Relaxed structures from a DFT study of interstitial H in B4C (Cm)

They can include metastable forms and reference structures, such as a clean host or a free molecule. Learned potentials proposed many of the starting structures, and made any amorphous part.

A periodic cell (B96C24H, charge +1), relaxed in r2SCAN:
121
Lattice="-4.8622 0 8.8409 -8.7521 -5.594 -0.0004 8.7521 -5.594 0.0004" pbc="T T T"
B 4.371 -8.391 0
B -0.006 -5.599 -0.001
B 0.945 -9.782 0.508
B 0.867 -7.038 0.527
B 5.242 -6.956 0.524
B -3.534 -6.934 0.519
B -3.501 -4.229 0.522
B 0.87 -4.167 0.527
B 5.215 -4.244 0.504
B 0.885 -1.459 0.522
H -0.917 -9.265 1.031
B -2.129 -9.189 1.325
B 2.376 -6.504 1.346
B -6.335 -4.716 1.35
B 2.376 -4.707 1.347
B -1.994 -3.7 1.344
B -2.002 -1.904 1.339
B -0.439 -10.368 1.436
B -4.96 -7.488 1.432
B 3.801 -7.484 1.435
B -2.035 -7.433 1.355
B -6.371 -6.513 1.351
B -0.578 -6.496 1.435
B -0.572 -4.687 1.433
B -4.936 -3.706 1.437
B 3.795 -3.711 1.432
B -0.573 -0.933 1.423
B -3.463 -6.95 2.279
B 0.938 -7.023 2.274
B 5.319 -6.97 2.273
B -7.756 -4.182 2.285
B -3.427 -4.217 2.272
B 0.943 -4.178 2.277
B 5.311 -4.227 2.281
B 0.944 -1.433 2.28
B -2.578 -8.366 2.807
B -6.913 -5.608 2.798
B 1.818 -5.602 2.794
B -2.554 -2.797 2.791
B -4.365 -8.389 2.909
B -8.712 -5.603 2.929
B 0.02 -5.599 2.908
B -4.35 -2.798 2.907
C 1.073 -8.402 3.098
C -3.31 -5.585 3.104
C 5.448 -5.592 3.095
C 1.069 -2.804 3.101
B -0.259 -8.374 3.608
B -4.645 -5.585 3.595
B 4.104 -5.608 3.583
B -0.272 -2.814 3.586
C -1.611 -8.389 4.075
C -5.984 -5.601 4.093
C 2.765 -5.597 4.084
C -1.612 -2.799 4.083
C -5.079 -8.398 4.401
C -9.452 -5.596 4.397
B -2.436 -5.595 4.421
C -0.705 -5.591 4.395
B -6.805 -2.802 4.422
C -5.077 -2.798 4.396
B 1.943 -2.804 4.421
B -2.433 -0.004 4.418
B -1.564 -9.752 4.941
B -5.935 -6.962 4.95
B -1.562 -7.028 4.944
B 2.815 -6.957 4.948
B -5.939 -4.238 4.949
B -1.568 -4.158 4.948
B 2.817 -4.24 4.949
B -1.558 -1.441 4.943
B -3.006 -10.282 5.849
B -4.43 -9.297 5.772
B -7.381 -7.484 5.848
B -4.429 -7.498 5.771
B -8.802 -6.497 5.764
B -0.054 -6.497 5.762
B -8.805 -4.693 5.76
B -0.056 -4.697 5.763
B -4.43 -3.703 5.766
B -4.427 -1.902 5.764
B 1.37 -7.484 5.854
B -3.006 -6.507 5.856
B -3.008 -4.69 5.856
B -7.381 -3.706 5.856
B 1.368 -3.71 5.854
B -3.003 -0.91 5.85
B -1.491 -9.764 6.689
B -5.867 -6.97 6.696
B -1.489 -7.022 6.691
B 2.887 -6.973 6.696
B -5.866 -4.224 6.695
B -1.492 -4.176 6.695
B 2.883 -4.221 6.698
B -1.486 -1.423 6.687
B -4.995 -8.396 7.219
B -9.364 -5.59 7.204
B -0.617 -5.598 7.208
B -4.992 -2.802 7.213
B -6.796 -8.385 7.318
B -11.151 -5.6 7.315
B -2.411 -5.602 7.327
B -6.786 -2.801 7.327
C -1.357 -8.395 7.518
C -5.738 -5.598 7.521
C 3.026 -5.595 7.526
C -1.369 -2.796 7.511
B -2.701 -8.385 7.986
B -7.083 -5.587 7.99
B 1.672 -5.616 7.965
B -2.714 -2.811 7.977
C -4.036 -8.407 8.51
C -8.424 -5.585 8.498
C 0.339 -5.598 8.494
C -4.044 -2.81 8.503
C -7.558 -8.362 8.792
C -11.856 -5.617 8.81
C -3.136 -5.601 8.816
C -7.511 -2.796 8.813
B -0.514 -2.791 8.833
B -4.827 -0.034 8.817

A periodic cell (B96C24H, charge -1), relaxed in r2SCAN:
121
Lattice="-4.8622 0 8.8409 -8.7521 -5.594 -0.0004 8.7521 -5.594 0.0004" pbc="T T T"
B -8.75 -5.594 0.001
B 0.001 -5.596 0.003
B 0.876 -9.749 0.523
B -3.498 -6.956 0.518
B 0.876 -7.034 0.524
B 5.212 -6.954 0.515
B -3.538 -4.234 0.513
B 0.882 -4.16 0.531
B 5.256 -4.233 0.519
B 0.886 -1.433 0.531
B -1.989 -9.293 1.341
B -1.988 -7.492 1.339
B -6.355 -6.482 1.336
B 2.374 -6.504 1.331
B -6.377 -4.687 1.329
B 2.396 -4.708 1.333
B -2.046 -3.715 1.328
B -2.045 -1.882 1.328
B -0.562 -10.276 1.424
B -4.938 -7.481 1.424
B 3.774 -7.49 1.415
B -0.562 -6.504 1.428
B -0.583 -4.691 1.429
B -4.978 -3.697 1.415
B 3.813 -3.706 1.428
B -0.581 -0.903 1.43
H -0.571 -2.789 2.08
B 0.944 -9.77 2.271
B -7.746 -7.036 2.283
B -3.427 -6.968 2.267
B 0.944 -7.013 2.271
B 5.295 -6.969 2.262
B -3.457 -4.219 2.26
B 1.004 -4.152 2.285
B 5.326 -4.219 2.268
B -2.551 -8.39 2.785
B -6.918 -5.593 2.783
B 1.835 -5.595 2.783
B -2.615 -2.798 2.817
B -4.344 -8.391 2.905
B -8.719 -5.612 2.897
B 0.034 -5.578 2.9
B -4.377 -2.798 2.896
C 1.076 -8.392 3.097
C -3.301 -5.595 3.09
C 5.45 -5.594 3.09
C 1.183 -2.796 3.12
B -0.301 -2.8 3.205
B -0.267 -8.391 3.568
B -4.639 -5.591 3.574
B 4.112 -5.598 3.573
C -1.579 -2.8 4.041
C -1.604 -8.391 4.077
C -5.975 -5.592 4.084
C 2.777 -5.596 4.085
B -6.784 -8.394 4.43
C -5.053 -8.391 4.409
C -9.442 -5.605 4.387
B -2.421 -5.583 4.411
C -0.692 -5.583 4.388
B -6.812 -2.799 4.422
C -5.087 -2.796 4.393
B -2.42 -0.015 4.409
B -1.554 -9.76 4.935
B -1.552 -7.024 4.936
B 2.817 -6.956 4.947
B -5.933 -4.234 4.945
B -1.546 -4.126 4.917
B -1.541 -1.47 4.915
B -5.919 -6.957 4.951
B 2.835 -4.234 4.952
B -0.045 -4.687 5.749
B -2.993 -10.287 5.841
B -4.41 -9.295 5.772
B -7.368 -7.485 5.848
B -4.41 -7.491 5.769
B -8.796 -6.506 5.752
B -2.993 -6.496 5.846
B -0.048 -6.49 5.76
B -8.801 -4.702 5.757
B -2.992 -4.678 5.838
B -4.425 -3.698 5.763
B -4.425 -1.901 5.761
B -2.991 -0.918 5.837
B 1.373 -7.482 5.853
B -7.379 -3.707 5.854
B 1.385 -3.704 5.852
B -1.486 -9.77 6.681
B -5.854 -6.968 6.695
B -1.483 -7.014 6.681
B 2.891 -6.97 6.696
B -5.86 -4.22 6.694
B -1.483 -4.166 6.678
B 2.899 -4.22 6.697
B -1.483 -1.429 6.677
B -4.974 -8.39 7.213
B -9.363 -5.601 7.197
B -0.61 -5.587 7.197
B -4.986 -2.797 7.213
B -6.773 -8.391 7.32
B -11.157 -5.597 7.31
B -2.405 -5.593 7.312
B -6.788 -2.798 7.325
C -1.37 -8.392 7.497
C -5.734 -5.594 7.523
C 3.018 -5.596 7.523
C -1.353 -2.798 7.516
B -2.698 -8.39 8.017
B -7.079 -5.59 7.996
B 1.674 -5.597 7.996
B -2.696 -2.797 7.992
C -4.04 -8.39 8.51
C -8.421 -5.596 8.492
C 0.331 -5.591 8.493
C -4.033 -2.796 8.502
C -7.497 -8.391 8.811
B -0.515 -8.392 8.828
C -11.882 -5.595 8.804
C -3.132 -5.591 8.805
C -7.519 -2.796 8.814
B -0.479 -2.798 8.834

A periodic cell (B96C24H, atomic moments summing to 0.7 μB), relaxed in r2SCAN:
121
Lattice="-4.8622 0 8.8409 -8.7521 -5.594 -0.0004 8.7521 -5.594 0.0004" pbc="T T T"
B 0.874 -9.751 0.52
B -3.496 -6.958 0.518
B 0.876 -7.033 0.521
B 5.228 -6.948 0.513
B -3.524 -4.242 0.511
B 0.886 -4.161 0.52
B 5.256 -4.233 0.519
B 0.891 -1.434 0.519
B -1.99 -9.294 1.343
B -1.989 -7.494 1.341
B -6.353 -6.487 1.333
B 2.381 -6.497 1.335
B -6.371 -4.693 1.332
B 2.396 -4.702 1.332
B -2.027 -3.709 1.339
B -2.026 -1.897 1.338
B -0.565 -10.277 1.429
B -4.937 -7.482 1.424
B 3.794 -7.482 1.419
B -0.564 -6.504 1.432
B -0.562 -4.689 1.433
B -4.96 -3.703 1.419
B 3.814 -3.704 1.427
B -0.558 -0.903 1.436
H -0.717 -2.762 1.997
B 0.948 -9.766 2.27
B -7.763 -7.022 2.272
B -3.427 -6.97 2.268
B 0.949 -7.015 2.27
B 5.308 -6.964 2.271
B -3.448 -4.225 2.269
B 0.983 -4.164 2.274
B 5.325 -4.219 2.268
B -2.551 -8.391 2.787
B -6.917 -5.59 2.785
B 1.833 -5.595 2.786
B -2.623 -2.799 2.825
B -4.347 -8.392 2.902
B -8.714 -5.6 2.903
B 0.036 -5.588 2.904
B -4.381 -2.799 2.897
C 1.075 -8.391 3.095
C -3.3 -5.596 3.093
C 5.452 -5.592 3.094
C 1.136 -2.795 3.106
B -0.294 -2.797 3.339
B -0.267 -8.391 3.573
B -4.638 -5.6 3.58
B 4.113 -5.589 3.58
C -1.593 -2.799 4.05
C -1.604 -8.391 4.078
C -5.977 -5.593 4.081
C 2.775 -5.595 4.082
B -6.792 -8.394 4.426
C -5.062 -8.392 4.399
B 1.939 -8.393 4.421
C -9.443 -5.601 4.389
B -2.422 -5.591 4.413
C -0.691 -5.588 4.39
C -5.087 -2.797 4.391
B -2.422 -0.008 4.412
B -1.552 -9.756 4.938
B -5.925 -6.955 4.946
B -1.552 -7.029 4.938
B 2.816 -6.956 4.944
B -5.934 -4.234 4.943
B 2.829 -4.235 4.946
B -1.545 -4.144 4.926
B -1.544 -1.454 4.924
B -2.994 -10.283 5.843
B -4.415 -9.295 5.765
B -7.37 -7.483 5.849
B -4.415 -7.493 5.764
B -8.796 -6.504 5.756
B -2.994 -6.498 5.847
B -0.047 -6.493 5.761
B -8.798 -4.701 5.759
B -2.994 -4.68 5.839
B -0.044 -4.69 5.755
B -4.423 -3.699 5.759
B -4.423 -1.9 5.758
B -2.994 -0.914 5.84
B 1.374 -7.482 5.852
B -7.378 -3.706 5.853
B 1.382 -3.704 5.851
B -1.483 -9.769 6.685
B -5.855 -6.969 6.692
B -1.483 -7.015 6.684
B 2.893 -6.969 6.692
B -5.859 -4.22 6.689
B -1.482 -4.167 6.682
B 2.897 -4.22 6.691
B -1.482 -1.429 6.68
B -4.978 -8.391 7.209
B -9.362 -5.6 7.2
B -0.61 -5.589 7.201
B -4.982 -2.797 7.207
B -6.775 -8.392 7.321
B -11.156 -5.598 7.314
B -2.403 -5.592 7.315
B -6.779 -2.799 7.322
C -1.356 -8.392 7.506
C -5.729 -5.592 7.517
C 3.022 -5.596 7.518
C -1.35 -2.797 7.514
B -2.696 -8.392 7.993
B -7.077 -5.6 7.979
B 1.675 -5.588 7.978
B -2.694 -2.797 7.986
C -4.034 -8.391 8.502
C -8.414 -5.598 8.492
C 0.338 -5.591 8.493
C -4.032 -2.797 8.498
C -7.498 -8.392 8.811
B -0.495 -8.393 8.829
C -11.88 -5.594 8.805
B -4.861 -5.596 8.837
C -3.129 -5.593 8.807
C -7.507 -2.797 8.812
B -0.48 -2.799 8.834
B -4.861 -0.003 8.836

A periodic cell (B96C24H, charge +1), relaxed in r2SCAN:
121
Lattice="-4.8622 0 8.8409 -8.7521 -5.594 -0.0004 8.7521 -5.594 0.0004" pbc="T T T"
B 0.874 -9.743 0.518
B -3.5 -6.953 0.526
B 0.876 -7.021 0.521
B 5.255 -6.949 0.52
B -3.499 -4.229 0.525
B 0.872 -4.151 0.521
B 5.252 -4.23 0.521
B 0.882 -1.432 0.517
B -1.992 -9.288 1.342
B -1.991 -7.489 1.344
B -6.363 -6.488 1.34
B 2.383 -6.489 1.34
B -6.367 -4.684 1.337
B 2.381 -4.689 1.338
B -1.991 -3.693 1.343
B -1.988 -1.892 1.339
B -0.568 -10.273 1.425
B -4.944 -7.476 1.427
B 3.809 -7.474 1.425
B -0.569 -6.498 1.43
B -0.57 -4.681 1.428
B -4.943 -3.697 1.429
B 3.806 -3.701 1.431
B -0.564 -0.902 1.425
B 0.947 -9.756 2.266
B -3.427 -6.962 2.273
B 0.947 -7.012 2.268
B 5.325 -6.963 2.268
B -3.428 -4.214 2.271
B 0.945 -4.166 2.267
B 5.323 -4.213 2.269
B 0.953 -1.415 2.262
B -2.553 -8.389 2.791
B -6.927 -5.582 2.78
B 1.818 -5.588 2.784
B -2.555 -2.792 2.788
B -4.352 -8.379 2.894
B -8.715 -5.593 2.891
B 0.025 -5.59 2.901
B -4.349 -2.79 2.9
C 1.081 -8.386 3.092
C -3.298 -5.589 3.096
C 5.463 -5.586 3.097
C 1.072 -2.789 3.087
B 4.109 -5.605 3.537
B -0.262 -8.377 3.562
B -4.644 -5.578 3.563
B -0.274 -2.8 3.554
C -1.599 -8.396 4.084
C -5.984 -5.576 4.072
C 2.776 -5.591 4.069
C -1.606 -2.797 4.078
C -5.111 -8.352 4.369
B 1.949 -8.385 4.414
C -9.422 -5.603 4.384
B -2.429 -5.592 4.415
C -0.698 -5.595 4.391
C -5.07 -2.789 4.388
B 1.931 -2.783 4.407
B -2.399 -0.012 4.394
B -1.484 -9.77 4.923
B -1.556 -7.03 4.945
B 2.819 -6.95 4.938
B -5.958 -6.925 4.936
B -5.924 -4.222 4.939
B -1.554 -4.158 4.941
B 2.795 -4.241 4.919
B -1.546 -1.444 4.935
B -4.55 -9.183 5.741
H -3.301 -9.17 5.689
B -7.385 -7.48 5.847
B 1.377 -7.476 5.847
B -4.46 -7.424 5.768
B -8.795 -6.502 5.76
B -0.048 -6.495 5.765
B -8.76 -4.706 5.764
B -2.996 -4.677 5.848
B -0.048 -4.697 5.761
B -4.418 -3.691 5.762
B 1.374 -3.704 5.848
B -4.428 -1.895 5.756
B -3 -0.921 5.846
B -2.868 -10.354 5.856
B -3.002 -6.487 5.853
B -7.36 -3.697 5.851
B -1.486 -7.013 6.693
B 2.893 -6.959 6.688
B -5.89 -6.941 6.696
B -10.176 -4.178 6.704
B -5.852 -4.208 6.689
B -1.481 -4.168 6.69
B 2.888 -4.215 6.699
B -1.478 -1.424 6.694
B -5.012 -8.356 7.226
B -9.332 -5.603 7.214
B -0.606 -5.59 7.21
B -4.979 -2.787 7.207
B -6.793 -8.379 7.326
B -11.129 -5.598 7.345
B -2.403 -5.587 7.324
B -6.776 -2.788 7.321
C -1.354 -8.395 7.514
C -5.732 -5.575 7.519
C 3.026 -5.582 7.513
C -1.355 -2.795 7.516
B -2.684 -8.364 8.034
B -7.067 -5.576 8.012
B 1.682 -5.599 8
B -2.696 -2.804 8
C -4.039 -8.381 8.489
C -8.406 -5.593 8.51
C 0.342 -5.588 8.499
C -4.036 -2.79 8.499
B -4.855 -11.182 8.834
B -9.237 -8.388 8.839
C -7.509 -8.386 8.815
C -11.873 -5.585 8.814
B -4.858 -5.588 8.836
C -3.128 -5.585 8.811
B -9.227 -2.794 8.836
C -7.499 -2.791 8.812

A periodic cell (B96C24H, charge +1), relaxed in r2SCAN:
121
Lattice="-4.8622 0 8.8409 -8.7521 -5.594 -0.0004 8.7521 -5.594 0.0004" pbc="T T T"
B 4.37 -2.796 -0.001
B 0.797 -9.758 0.508
B -3.506 -6.953 0.526
B 0.875 -7.031 0.521
B 5.276 -6.93 0.52
B -3.488 -4.235 0.512
B 0.866 -4.161 0.525
B 5.241 -4.227 0.526
B 0.868 -1.446 0.516
B -2.011 -9.291 1.347
B -1.997 -7.492 1.345
B 2.383 -6.488 1.344
B -6.509 -4.787 1.328
B 2.376 -4.693 1.345
B -1.991 -3.703 1.345
H -6.065 -3.606 1.303
B -1.986 -1.903 1.342
B -0.61 -10.296 1.432
B -4.943 -7.485 1.434
B 3.841 -7.43 1.43
B -6.371 -6.525 1.354
B -0.571 -6.507 1.432
B -0.573 -4.694 1.432
B 3.799 -3.703 1.435
B -4.823 -3.606 1.449
B -0.574 -0.922 1.432
B 0.881 -9.784 2.288
B -3.434 -6.966 2.276
B 0.946 -7.022 2.269
B 5.345 -6.947 2.278
B -3.415 -4.224 2.293
B 0.939 -4.176 2.274
B 5.314 -4.213 2.277
B 0.938 -1.434 2.276
B -2.558 -8.387 2.794
B -6.956 -5.603 2.81
B 1.819 -5.595 2.792
B -2.541 -2.787 2.797
B -4.356 -8.389 2.908
B -8.756 -5.61 2.909
B 0.022 -5.6 2.906
B -4.319 -2.765 2.932
C 1.07 -8.405 3.089
C -3.308 -5.593 3.106
C 5.452 -5.584 3.104
C 1.072 -2.802 3.098
B -0.272 -8.38 3.58
B -4.645 -5.613 3.604
B 4.108 -5.581 3.583
B -0.265 -2.806 3.591
C -1.61 -8.388 4.084
C -5.994 -5.591 4.079
C 2.767 -5.592 4.081
C -1.605 -2.795 4.089
B -2.435 -11.184 4.425
C -5.08 -8.388 4.395
C -9.462 -5.598 4.4
B -2.429 -5.594 4.424
C -0.701 -5.595 4.396
B -6.81 -2.802 4.415
C -5.074 -2.79 4.396
B 1.942 -2.798 4.42
B -1.56 -9.748 4.947
B -5.944 -6.955 4.948
B -1.561 -7.031 4.947
B 2.813 -6.953 4.941
B -5.934 -4.233 4.943
B -1.562 -4.157 4.949
B 2.814 -4.233 4.944
B -1.564 -1.436 4.951
B -4.432 -9.29 5.764
B -4.433 -7.489 5.764
B 1.37 -7.485 5.847
B -8.809 -6.496 5.769
B -0.053 -6.497 5.766
B -8.804 -4.696 5.764
B -0.053 -4.697 5.765
B -4.426 -3.7 5.764
B -4.429 -1.897 5.763
B -3.006 -10.272 5.853
B -7.386 -7.482 5.853
B -3.007 -6.501 5.856
B -3.004 -4.684 5.854
B -7.38 -3.706 5.851
B 1.369 -3.704 5.853
B -3.009 -0.905 5.855
B -1.488 -9.763 6.695
B -5.87 -6.967 6.695
B -1.491 -7.014 6.695
B 2.885 -6.971 6.687
B -5.863 -4.222 6.69
B -1.488 -4.17 6.696
B 2.886 -4.22 6.69
B -1.493 -1.423 6.696
B -4.997 -8.39 7.209
B -9.37 -5.592 7.213
B -0.616 -5.592 7.214
B -4.988 -2.798 7.208
B -6.79 -8.391 7.326
B -11.167 -5.592 7.317
B -2.41 -5.592 7.327
B -6.778 -2.797 7.317
C -1.352 -8.39 7.529
C -5.735 -5.593 7.518
C 3.01 -5.599 7.507
C -1.359 -2.795 7.52
B -2.714 -8.376 7.945
B -7.079 -5.6 7.986
B 1.666 -5.578 7.972
B -2.704 -2.809 7.986
C -4.04 -8.397 8.5
C -8.419 -5.59 8.503
C 0.338 -5.579 8.499
C -4.041 -2.801 8.5
C -7.513 -8.387 8.816
B -0.448 -8.36 8.818
C -11.915 -5.603 8.795
B -4.866 -5.598 8.839
C -3.133 -5.593 8.815
B 3.856 -5.612 8.833
C -7.494 -2.787 8.809

A periodic cell (B252C63H, charge +1), relaxed in r2SCAN:
316
Lattice="1.4589 0 13.2618 -10.6971 -8.391 -4.4211 10.6971 -8.391 4.4211" pbc="T T T"
B -8.296 -9.307 -3.079
B -8.269 -7.509 -3.075
B -5.373 -9.762 -2.154
B -5.365 -7.014 -2.15
B -4.503 -11.183 -1.638
B -8.844 -8.405 -1.627
B -4.494 -5.591 -1.633
B -6.298 -11.186 -1.521
B -6.29 -5.593 -1.519
C -5.237 -8.388 -1.328
B -2.221 -11.168 -0.856
B -6.572 -8.392 -0.838
B -2.21 -5.595 -0.849
C -3.561 -11.173 -0.346
C -7.913 -8.395 -0.335
C -3.548 -5.59 -0.341
C -2.698 -13.947 -0.052
B -4.375 -8.385 -0.002
C -2.643 -8.387 -0.026
C -2.644 -2.796 -0.029
B 0.955 -15.372 0.504
B 0.87 -12.626 0.525
B -3.536 -12.518 0.516
B -7.876 -9.755 0.525
B -3.506 -9.816 0.522
B 0.874 -9.752 0.521
B -7.876 -7.031 0.525
B 0.871 -7.031 0.522
B -3.502 -6.95 0.522
B -3.504 -4.231 0.522
B 0.876 -4.164 0.522
B 0.896 -1.458 0.518
H -0.931 -14.878 1.052
B -2.141 -14.767 1.318
B 2.382 -12.092 1.342
B -6.37 -10.286 1.344
B 2.382 -10.29 1.341
B -1.995 -9.287 1.342
B -1.994 -7.487 1.342
B -6.368 -6.492 1.342
B 2.381 -6.496 1.342
B 2.385 -4.696 1.343
B -1.992 -3.698 1.341
B -1.997 -1.901 1.337
B -0.423 -15.969 1.438
B -2.035 -13.014 1.352
B -0.574 -12.086 1.431
B -0.571 -10.274 1.431
B -4.949 -9.295 1.431
B -4.947 -7.477 1.43
B -0.573 -6.502 1.43
B -0.57 -4.685 1.43
B -0.562 -0.935 1.42
B 1.008 -15.369 2.28
B 0.942 -12.61 2.273
B 5.325 -12.561 2.271
B -3.464 -12.535 2.276
B -7.807 -9.763 2.272
B -3.434 -9.803 2.272
B 0.948 -9.765 2.271
B 5.32 -9.813 2.27
B -7.805 -7.015 2.273
B -3.43 -6.963 2.27
B 0.943 -7.018 2.271
B 5.319 -6.966 2.268
B -3.429 -4.216 2.271
B 0.947 -4.175 2.27
B 5.318 -4.215 2.267
B 0.958 -1.433 2.276
B -2.58 -13.952 2.803
B 1.822 -11.189 2.789
B -2.555 -8.386 2.789
B 6.191 -8.389 2.781
B 1.818 -5.596 2.789
B -2.553 -2.795 2.788
B 0.024 -11.184 2.904
B -4.353 -8.383 2.9
B 4.396 -8.39 2.9
B 0.022 -5.594 2.901
C 1.077 -13.993 3.094
C -3.314 -11.173 3.104
C 5.451 -11.186 3.097
C -7.678 -8.389 3.098
C 1.073 -8.392 3.097
C -3.301 -5.589 3.097
C 5.432 -5.589 3.091
C 1.073 -2.8 3.098
B 8.481 -8.407 3.543
B -0.255 -13.962 3.605
B -4.655 -11.168 3.586
B 4.108 -11.187 3.572
B -9.02 -8.39 3.574
B -0.269 -8.386 3.575
B -4.643 -5.593 3.575
B 4.087 -5.59 3.562
B -0.267 -2.816 3.585
C -1.607 -13.98 4.069
C -5.994 -11.187 4.082
C 2.769 -11.187 4.078
C -1.608 -8.388 4.08
C 7.148 -8.388 4.071
C -5.983 -5.593 4.079
C 2.759 -5.593 4.084
C -1.608 -2.795 4.08
B 1.953 -13.985 4.421
C 3.683 -13.985 4.394
B -2.433 -11.181 4.418
C -0.699 -11.183 4.392
B 6.319 -11.186 4.417
B -6.807 -8.389 4.418
C -5.073 -8.389 4.392
B 1.942 -8.391 4.418
C 3.675 -8.391 4.392
B -2.432 -5.591 4.418
C -0.699 -5.593 4.394
B 6.288 -5.577 4.411
B 1.943 -2.796 4.421
C 3.676 -2.798 4.395
B -1.559 -12.614 4.942
B 2.821 -12.547 4.941
B -5.935 -9.825 4.942
B 2.817 -9.827 4.943
B 7.193 -9.752 4.939
B -1.557 -9.747 4.942
B -5.932 -6.954 4.94
B -1.559 -7.027 4.943
B 2.813 -6.955 4.943
B 7.151 -7.032 4.922
B -1.559 -4.158 4.944
B 2.81 -4.233 4.945
B -0.046 -15.876 5.764
B 1.376 -13.075 5.849
B 4.329 -13.082 5.762
B -3.004 -12.095 5.85
B -0.048 -12.087 5.76
B -0.047 -10.286 5.76
B -4.421 -9.29 5.759
B 4.326 -9.29 5.761
B -4.421 -7.488 5.759
B 4.319 -7.492 5.762
B -0.049 -6.492 5.762
B 5.734 -6.5 5.849
B -0.05 -4.691 5.763
B 4.313 -3.694 5.765
B -0.047 -0.899 5.766
B 1.377 -14.893 5.852
B 5.751 -12.093 5.851
B -3 -10.276 5.851
B 5.75 -10.275 5.851
B -7.376 -9.298 5.851
B 1.374 -9.3 5.852
B -7.376 -7.481 5.852
B 1.372 -7.482 5.853
B -3.002 -6.501 5.85
B -3.003 -4.683 5.852
B 5.73 -4.675 5.852
B 1.369 -3.704 5.853
B 1.373 -1.886 5.853
B -1.485 -12.609 6.691
B 2.892 -12.56 6.691
B -5.855 -9.813 6.688
B -1.482 -9.763 6.691
B 2.891 -9.813 6.692
B 7.269 -9.763 6.689
B -5.856 -6.967 6.688
B -1.485 -7.014 6.692
B 2.888 -6.968 6.692
B 7.253 -7.014 6.699
B -1.485 -4.169 6.692
B 2.884 -4.218 6.695
B 3.767 -13.983 7.21
B -0.608 -11.188 7.208
B -4.977 -8.39 7.205
B 3.765 -8.391 7.208
B -0.61 -5.592 7.209
B 3.76 -2.795 7.211
B 1.97 -13.983 7.323
B -2.406 -11.186 7.32
B 6.346 -11.184 7.323
B -6.766 -8.395 7.314
B 1.968 -8.391 7.323
B 10.749 -8.4 7.35
B -2.406 -5.591 7.322
B 6.327 -5.582 7.325
B 1.965 -2.794 7.324
C -1.355 -13.983 7.517
C -5.726 -11.187 7.513
C 3.02 -11.187 7.517
C -1.353 -8.389 7.516
C 7.396 -8.382 7.513
C -5.727 -5.595 7.518
C 3.016 -5.594 7.518
C -1.356 -2.792 7.518
B 1.677 -11.184 7.994
B -2.694 -8.389 7.993
B 6.052 -8.403 8.004
B 1.673 -5.594 7.995
C 0.338 -11.188 8.5
C -4.033 -8.39 8.498
C 4.713 -8.392 8.501
C 0.336 -5.591 8.502
B -0.485 -13.983 8.838
C 1.248 -13.985 8.818
B -4.858 -11.187 8.835
C -3.127 -11.188 8.812
B 3.888 -11.187 8.839
C 5.622 -11.188 8.814
B -9.194 -8.42 8.816
C -7.47 -8.412 8.809
B -0.485 -8.389 8.838
C 1.247 -8.392 8.815
B 8.269 -8.387 8.838
C 10.004 -8.39 8.82
B -4.857 -5.592 8.84
C -3.125 -5.592 8.814
B 3.884 -5.593 8.84
C 5.616 -5.593 8.816
B -0.488 -2.792 8.84
C 1.245 -2.794 8.816
B 0.385 -15.42 9.364
B -3.989 -12.624 9.36
B 4.763 -12.623 9.363
B 0.39 -12.547 9.362
B -3.986 -9.751 9.359
B 0.385 -9.826 9.364
B 4.762 -9.754 9.365
B 9.139 -9.828 9.365
B -3.98 -7.028 9.361
B 0.389 -6.954 9.363
B 4.76 -7.03 9.364
B 9.142 -6.951 9.362
B -3.987 -4.156 9.363
B 0.383 -4.23 9.364
B 4.758 -4.156 9.364
B 0.388 -1.357 9.363
B 1.895 -14.886 10.187
B 1.898 -13.084 10.187
B -2.481 -12.087 10.181
B 6.274 -12.087 10.182
B -2.478 -10.286 10.179
B 6.272 -10.286 10.183
B 1.896 -9.292 10.183
B 1.897 -7.491 10.183
B -2.473 -6.491 10.182
B 6.271 -6.492 10.181
B -2.477 -4.69 10.182
B 6.271 -4.691 10.182
B 1.895 -3.696 10.182
B 1.899 -1.895 10.183
B -1.062 -14.893 10.27
B -1.057 -13.072 10.268
B 3.32 -12.097 10.272
B -5.425 -10.286 10.27
B 3.317 -10.279 10.273
B -1.058 -9.297 10.271
B 7.694 -9.297 10.269
B -1.054 -7.479 10.272
B 7.695 -7.477 10.269
B -5.414 -6.504 10.273
B 3.317 -6.504 10.273
B 3.316 -4.685 10.274
B -1.058 -3.701 10.273
B -1.058 -1.882 10.274
B 0.454 -15.403 11.114
B 0.46 -12.557 11.112
B 4.838 -12.609 11.112
B 0.457 -9.81 11.113
B 4.836 -9.765 11.113
B 9.212 -9.81 11.114
B 0.462 -6.968 11.111
B 4.836 -7.016 11.112
B 9.213 -6.963 11.111
B 0.459 -4.219 11.113
B 4.836 -4.172 11.111
B 0.461 -1.375 11.112
B 1.331 -13.986 11.634
B 5.712 -11.187 11.63
B 1.335 -8.391 11.63
B 10.087 -8.387 11.63
B 5.711 -5.594 11.628
B 1.336 -2.798 11.629
B -0.473 -13.973 11.734
B 3.914 -11.188 11.742
B -0.462 -8.387 11.743
B 8.289 -8.386 11.741
B 3.914 -5.595 11.743
B -0.461 -2.796 11.744
C 0.584 -11.187 11.94
C 4.964 -8.39 11.937
C 0.59 -5.593 11.937
B 3.627 -13.976 12.403
B 7.997 -11.19 12.415
B 3.621 -8.39 12.412
B 7.998 -5.591 12.413
B 3.628 -2.812 12.402
C 2.29 -13.997 12.926
C 6.659 -11.188 12.921
C 2.283 -8.392 12.921
C 11.034 -8.388 12.921
C 6.659 -5.594 12.918
C 2.291 -2.806 12.917
C 3.19 -11.192 13.235
C 7.566 -8.39 13.233
C 3.193 -5.597 13.236
B 1.457 -11.185 13.258
B 5.833 -8.39 13.258
B 1.458 -5.595 13.258
B 6.706 -9.827 13.782
B 6.706 -6.953 13.781
B 8.215 -9.289 14.602
B 8.214 -7.488 14.601
B 5.266 -13.077 14.694
B 5.262 -9.301 14.691
B 5.262 -7.482 14.692
B 5.264 -3.706 14.688
C 11.296 -8.385 16.368
